Relaxed crystal structures

VMnBC (Cmcm), relaxed in r2SCAN:
{"group": "Cmcm", "cell": {"a": 2.955, "b": 15.936, "c": 2.934}, "sites": [["Mn", "4c", 0, 0.0685, 0.25], ["V", "4c", 0, 0.3129, 0.25], ["B", "4c", 0, 0.467, 0.25], ["C", "4c", 0, 0.1866, 0.25]]}

VFeB2 (Pmma), relaxed in r2SCAN:
{"group": "Pmma", "cell": {"a": 2.929, "b": 2.977, "c": 7.87}, "sites": [["V", "2e", 0.25, 0, 0.1498], ["B", "2f", 0.25, 0.5, 0.9374], ["Fe", "2f", 0.25, 0.5, 0.6426], ["B", "2e", 0.25, 0, 0.4358]]}

V2MnCoB4 (Pmm2), relaxed in r2SCAN:
{"group": "Pmm2", "cell": {"a": 2.923, "b": 3.044, "c": 7.794}, "sites": [["V", "1a", 0, 0, 0.152], ["V", "1c", 0.5, 0, 0.856], ["B", "1b", 0, 0.5, 0.9417], ["B", "1d", 0.5, 0.5, 0.071], ["Mn", "1b", 0, 0.5, 0.6433], ["Co", "1d", 0.5, 0.5, 0.3622], ["B", "1a", 0, 0, 0.4352], ["B", "1c", 0.5, 0, 0.5622]]}

V5Cr2C5 (C2/m), relaxed in r2SCAN:
{"group": "C2/m", "cell": {"a": 12.569, "b": 2.928, "c": 7.117, "beta": 113.28}, "sites": [["V", "2a", 0, 0, 0], ["Cr", "4i", 0.1448, 0, 0.4283], ["V", "4i", 0.29, 0, 0.8734], ["V", "4i", 0.4377, 0, 0.2869], ["C", "2c", 0, 0, 0.5], ["C", "4i", 0.1438, 0, 0.9286], ["C", "4i", 0.4207, 0, 0.7744]]}
